Relaxed surfaces of PaNi2Be2Os (Cmmm)

Miller indices refer to the conventional cell with roughly a = 4.8 Å, b = 9.1 Å, c = 3.3 Å. A slab's termination, or an adsorbate's site, needn't be the most stable one. Unless it was free, the lattice is the bulk crystal's, which may come from another functional.

A (201) slab (24 Be, 24 Ni, 12 Os and 12 Pa atoms), relaxed in LDA:
72
Lattice="8.222 0 0 0 9.1562 0 0 0 27.1902" pbc="T T F"
Os 7.698 0 8.129
Be 1.502 1.302 8.525
Be 5.717 3.184 8.511
Be 5.717 5.972 8.511
Be 1.502 7.854 8.525
Pa 5.328 0 8.774
Ni 3.721 2.398 8.938
Ni 7.816 2.356 8.854
Pa 1.156 4.578 8.912
Ni 3.721 6.758 8.938
Ni 7.816 6.801 8.854
Os 2.875 0 9.831
Os 6.898 4.578 9.851
Ni 1.897 2.34 10.482
Ni 6.014 2.268 10.516
Pa 4.186 4.578 10.465
Ni 1.897 6.816 10.482
Ni 6.014 6.888 10.516
Pa 0.057 0 10.617
Be 3.981 1.686 10.898
Be 8.077 2.901 10.909
Be 8.077 6.255 10.909
Be 3.981 7.47 10.898
Os 5.449 0 11.626
Os 1.316 4.578 11.646
Be 6.883 1.679 12.43
Be 2.789 2.924 12.41
Be 2.789 6.232 12.41
Be 6.883 7.477 12.43
Ni 0.748 2.277 12.729
Ni 4.846 2.301 12.723
Ni 0.748 6.879 12.729
Ni 4.846 6.855 12.723
Pa 2.553 0 12.772
Pa 6.646 4.578 12.78
Os 8.08 0 13.586
Os 3.981 4.578 13.604
Pa 5.415 0 14.411
Pa 1.286 4.578 14.418
Ni 3.091 2.301 14.461
Ni 7.215 2.277 14.467
Ni 3.091 6.855 14.461
Ni 7.215 6.879 14.467
Be 1.051 1.654 14.78
Be 5.178 2.899 14.76
Be 5.178 6.258 14.76
Be 1.051 7.502 14.78
Os 2.523 0 15.544
Os 6.612 4.578 15.564
Be 3.984 1.677 16.281
Be 8.08 2.892 16.292
Be 8.08 6.264 16.292
Be 3.984 7.479 16.281
Pa 3.782 4.578 16.573
Pa 7.875 0 16.725
Ni 1.942 2.238 16.709
Ni 6.047 2.31 16.674
Ni 6.047 6.846 16.674
Ni 1.942 6.918 16.709
Os 5.164 0 17.339
Os 0.964 4.578 17.359
Pa 2.683 0 18.278
Ni 0.118 2.18 18.252
Ni 4.245 2.223 18.336
Ni 4.245 6.934 18.336
Ni 0.118 6.977 18.252
Pa 6.733 4.578 18.417
Be 6.344 1.394 18.679
Be 2.337 3.276 18.665
Be 2.337 5.881 18.665
Be 6.344 7.762 18.679
Os 4.363 4.578 19.061

A (201) slab (12 Be, 12 Ni, 6 Os and 6 Pa atoms), relaxed in LDA with the first 12 atoms held:
36
Lattice="6.153 0 0 0.6596 6.1175 0 0 0 26.216" pbc="T T F"
Be 2.232 1.882 11.647
Ni 0.39 2.991 11.647
Be 4.702 4.1 11.647
Pa 0.72 6.05 11.647
Ni 3.797 6.05 11.647
Os 2.561 4 12.621
Be 2.231 0 13.595
Ni 1.326 1.949 13.595
Pa 4.403 1.949 13.595
Be 0.421 3.899 13.595
Ni 4.732 5.008 13.595
Os 0.75 6.016 14.569
Be 1.885 0.002 7.59
Be 6.609 4.244 7.59
Pa 4.464 1.881 7.91
Ni 1.129 2.226 7.894
Ni 4.478 5.234 7.894
Os 0.664 6.113 8.833
Ni 2.336 0.935 9.548
Ni 5.633 3.895 9.548
Pa 2.522 4.044 9.599
Be 0.469 2.018 9.833
Be 4.756 5.868 9.833
Os 4.405 1.947 10.688
Be 0.405 2.048 15.466
Be 4.733 5.935 15.466
Ni 2.212 0.948 15.636
Pa 2.581 3.978 15.556
Ni 5.633 4.02 15.636
Os 4.484 1.858 16.403
Ni 0.503 2.809 17.423
Ni 3.966 5.918 17.423
Pa 6.139 0.016 17.528
Be 2.55 1.995 17.662
Be 4.556 3.796 17.662
Os 2.235 4.363 18.096

A (221) slab (24 Be, 24 Ni, 12 Os and 12 Pa atoms), relaxed in LDA:
72
Lattice="8.222 0 0 -2.8011 9.9509 0 0 0 26.2566" pbc="T T F"
Be 1.518 8.61 8.149
Pa 5.168 9.794 8.102
Be 2.602 3.485 8.45
Ni 0.851 2.321 8.601
Ni 4.643 2.838 8.686
Ni 3.596 7.969 8.723
Be 5.556 6.911 8.822
Ni -0.56 8.172 8.765
Os 5.48 0.521 8.878
Be 6.8 2.456 8.911
Os 3.576 5.505 8.881
Pa 2.814 0.712 9.414
Pa 1.137 5.804 9.516
Be 5.61 4.433 9.766
Ni 1.84 8.494 10.321
Ni -2.31 8.599 10.323
Ni -0.571 3.727 10.395
Os -0.167 1.164 10.526
Ni 3.5 3.643 10.525
Os -1.305 6.223 10.528
Be 3.834 9.26 10.466
Be 1.432 2.98 10.57
Be -0.197 8.167 10.862
Pa 4.076 6.443 11.273
Pa 5.343 1.688 11.391
Be -1.383 9.919 11.811
Ni 5.978 4.373 12.089
Be -0.155 5.009 12.144
Ni 1.873 4.371 12.153
Os 1.245 6.874 12.235
Os 2.693 1.927 12.269
Be 2.697 8.752 12.332
Ni 0.683 9.43 12.286
Ni 4.803 9.383 12.346
Be 3.929 3.892 12.625
Pa -0.006 2.242 13.036
Pa -1.576 7.311 13.22
Be 2.711 5.662 13.631
Ni 1.837 0.17 13.911
Be 3.943 0.801 13.924
Ni 5.957 0.123 13.971
Os 5.395 2.68 14.022
Os 3.947 7.626 13.988
Be 6.795 4.544 14.112
Ni 4.767 5.182 14.103
Ni 0.662 5.18 14.168
Be 5.222 9.585 14.445
Pa 1.297 7.865 14.865
Pa 2.564 3.11 14.983
Be 6.837 1.386 15.394
Os -0.277 3.33 15.729
Ni 3.14 5.91 15.731
Be 5.208 6.573 15.687
Os -1.415 8.389 15.73
Be 2.806 0.293 15.791
Ni 0.728 0.954 15.934
Ni 4.801 1.059 15.936
Ni -1.011 5.826 15.861
Be 1.03 5.12 16.491
Pa 5.503 3.75 16.741
Pa 3.826 8.841 16.842
Be -0.159 7.097 17.345
Be 1.084 2.643 17.435
Os 3.065 4.048 17.376
Os 1.16 9.032 17.378
Ni 7.2 1.381 17.491
Ni 3.045 1.584 17.533
Ni 1.997 6.716 17.57
Ni 5.789 7.233 17.656
Be 4.039 6.068 17.807
Be 5.122 0.943 18.108
Pa -1.329 9.71 18.154

A (010) slab (6 Be, 6 Ni, 3 Os and 3 Pa atoms), relaxed in LDA with the first 6 atoms held:
18
Lattice="3.3381 0 0 0 4.799 0 0 0 27.5742" pbc="T T F"
Be 0 2.4 12.328
Ni 1.669 1.2 12.957
Ni 1.669 3.599 12.957
Be 0 0 13.586
Os 1.669 0 15.246
Pa 0 2.4 15.246
Be 0 0 7.78
Ni 1.669 1.142 8.503
Ni 1.669 3.657 8.503
Be 0 2.4 8.895
Pa 0 0 10.647
Os 1.669 2.4 10.682
Be 0 0 16.888
Ni 1.669 1.193 17.547
Ni 1.669 3.606 17.547
Be 0 2.4 18.186
Pa 0 0 19.731
Os 1.669 2.4 19.78

A (131) slab (24 Be, 24 Ni, 12 Os and 12 Pa atoms), relaxed in LDA:
72
Lattice="6.153 0 0 0.1211 11.6909 0 0 0 27.7343" pbc="T T F"
Ni 0.744 11.488 8.179
Be 4.616 0.132 8.542
Be 0.356 2.01 8.533
Be 4.581 6.034 8.639
Be 0.231 7.642 8.647
Ni 5.485 9.771 8.816
Os 2.504 1.229 8.868
Pa 2.757 3.768 8.863
Pa 2.73 9.502 8.904
Ni 5.58 4.144 8.996
Os 2.298 6.523 8.996
Ni 4.79 1.91 9.762
Ni 4.563 7.785 9.8
Ni 3.949 5.649 10.733
Os 0.759 8.67 10.707
Ni 3.915 11.563 10.664
Pa 0.753 11.673 10.651
Os 0.822 2.847 10.753
Pa 0.638 5.708 10.812
Be 4.837 9.66 10.801
Be 4.77 3.69 10.913
Be 2.956 1.872 10.993
Be 2.812 7.523 11.022
Ni 2.942 9.597 11.702
Ni 2.894 3.834 11.936
Be 2.904 11.569 12.64
Be 2.914 5.89 12.656
Be 1.088 9.771 12.78
Ni 1.911 1.857 12.857
Be 0.959 3.775 12.896
Os 5.032 4.872 12.927
Pa 5.139 7.731 12.901
Ni 1.87 7.783 12.933
Os 5.04 10.6 12.882
Pa 5.068 1.769 12.952
Ni 1.116 5.699 13.882
Ni 1.045 11.626 13.852
Os 3.161 0.761 14.808
Be 1.081 1.859 14.838
Pa 3.125 3.865 14.783
Ni 0.291 9.542 14.801
Pa 3.174 9.593 14.833
Ni 0.129 3.777 14.877
Os 3.274 6.724 14.852
Be 1.073 7.553 14.954
Be 5.41 5.756 15.095
Be 5.399 11.435 15.078
Ni 5.299 1.8 15.799
Ni 5.372 7.728 16.033
Be 5.237 3.762 16.741
Be 5.501 9.801 16.712
Be 3.422 1.944 16.822
Be 3.477 7.665 16.933
Pa 1.522 11.616 16.922
Os 1.217 2.787 16.982
Os 1.402 8.655 17.028
Ni 4.365 11.676 17.002
Pa 1.408 5.652 17.083
Ni 4.399 5.761 17.07
Ni 3.75 9.54 17.935
Ni 3.403 3.724 17.972
Ni 2.612 1.49 18.738
Os 6.015 10.801 18.738
Pa 5.583 7.823 18.83
Pa 5.436 1.866 18.871
Os 5.689 4.405 18.866
Ni 2.829 7.554 18.918
Be 1.93 9.682 19.088
Be 3.732 11.291 19.095
Be 1.683 3.624 19.201
Be 3.577 5.501 19.193
Ni 1.416 5.837 19.555

A (111) slab (20 Be, 20 Ni, 10 Os and 10 Pa atoms), relaxed in LDA:
60
Lattice="6.153 0 0 -1.2118 9.0803 0 0 0 28.6264" pbc="T T F"
Be 2.337 4.284 8.072
Ni 0.382 5.141 8.088
Be 4.616 8.986 8.338
Pa 2.238 7.016 9.021
Ni -0.635 7.18 8.99
Ni 3.107 2.603 9.137
Pa -0.099 2.757 9.092
Os 1.666 0.577 9.217
Os 4.126 5.125 9.19
Be 3.972 0.711 9.654
Be 0.111 5.454 10.076
Ni 1.964 4.382 10.264
Ni 4.512 8.861 10.386
Be 0.239 7.898 10.817
Be 3.901 3.514 10.874
Ni 4.74 1.61 11.572
Os 2.376 8.359 11.598
Pa 1.797 1.568 11.674
Os -0.069 3.821 11.721
Ni 1.141 6.12 11.74
Pa 4.176 6.216 11.735
Be 2.086 4.347 12.472
Be 4.49 8.971 12.533
Ni 3.908 3.361 13.012
Ni 0.206 7.93 13.002
Be 5.712 2.292 13.434
Be 2.054 6.94 13.487
Ni 0.485 0.598 14.313
Pa 3.561 0.598 14.313
Os 1.712 2.849 14.266
Pa -0.121 5.139 14.313
Ni 2.955 5.139 14.313
Os 4.199 7.428 14.36
Be 3.857 3.337 15.139
Be 0.198 7.985 15.192
Ni 5.705 2.347 15.624
Ni 2.003 6.916 15.615
Be 1.421 1.306 16.093
Be 3.825 5.93 16.154
Pa 1.735 4.061 16.891
Ni 4.77 4.157 16.887
Os -0.173 6.456 16.905
Os 3.535 1.918 17.029
Pa 4.114 8.709 16.952
Ni 1.171 8.667 17.054
Be 5.672 2.379 17.809
Be 2.01 6.763 17.752
Ni 1.399 1.416 18.241
Ni 3.947 5.895 18.362
Be -0.353 4.823 18.55
Be 3.151 0.486 18.972
Os 5.457 0.619 19.409
Os 1.784 5.152 19.436
Pa -0.143 7.52 19.534
Ni 2.804 7.674 19.49
Ni 0.393 3.097 19.637
Pa 3.673 3.261 19.606
Be 1.295 1.291 20.288
Ni -0.624 5.137 20.538
Be 3.574 5.993 20.555

A (041) slab (24 Be, 24 Ni, 12 Os and 12 Pa atoms), relaxed in LDA:
72
Lattice="8.4432 0 0 -2.7277 9.2023 0 0 0 26.827" pbc="T T F"
Pa -2.516 9.187 8.127
Be 4.145 1.235 8.202
Be 3 5.818 8.232
Ni 1.998 1.782 8.747
Os 6.42 1.535 8.828
Ni 1.818 4.082 8.837
Ni 1.026 6.579 8.776
Os 4.992 6.799 8.778
Be 0.025 2.76 8.879
Ni 0.104 8.701 8.904
Be -1.121 6.862 8.977
Pa 4.791 3.907 9.641
Pa 2.968 8.397 9.578
Be 0.14 5.009 9.927
Be 1.768 0.482 10.421
Os 3.867 1.354 10.5
Ni -0.21 1.201 10.598
Ni 7.288 3.385 10.564
Os 2.473 5.749 10.591
Ni 6.606 5.686 10.624
Ni -2.267 8.037 10.613
Be 4.637 6.531 10.982
Be 6.114 1.654 11.074
Pa 1.878 3.104 11.365
Pa 0.453 7.557 11.612
Be 4.625 8.909 11.925
Be 6.116 4.26 12.19
Os -0.089 4.884 12.366
Ni 4.114 4.949 12.381
Ni 5.271 0.279 12.453
Ni 4.781 2.646 12.525
Ni 3.338 7.227 12.517
Os 1.126 0.246 12.595
Be 3.32 1.05 12.774
Be 2.091 5.528 12.948
Pa 7.725 2.255 13.4
Pa 6.12 6.854 13.427
Be 3.31 3.581 13.879
Be 2.082 8.059 14.053
Os 4.275 8.863 14.232
Ni 2.064 1.882 14.31
Ni 0.621 6.463 14.302
Ni 1.287 4.161 14.446
Ni 0.131 8.831 14.374
Os 5.49 4.225 14.461
Be -0.715 4.849 14.637
Be 0.777 0.2 14.902
Pa 4.948 1.552 15.215
Pa 3.523 6.005 15.462
Be 0.765 2.578 15.845
Be -0.713 7.455 15.753
Ni 7.669 1.073 16.214
Os 2.928 3.36 16.236
Ni 7.238 3.424 16.203
Ni 5.611 7.908 16.229
Ni 6.557 5.725 16.263
Os 1.534 7.756 16.327
Be 3.633 8.627 16.406
Be 5.261 4.1 16.9
Pa 2.433 0.712 17.249
Pa 0.61 5.202 17.186
Ni 5.297 0.408 17.923
Be 6.522 2.247 17.85
Be 5.376 6.349 17.948
Os 0.409 2.31 18.049
Ni 3.583 5.028 17.99
Os -1.019 7.574 17.999
Ni 4.376 2.53 18.051
Ni 3.404 7.328 18.08
Be 2.401 3.291 18.595
Be 1.256 7.874 18.625
Pa 5.19 9.124 18.7
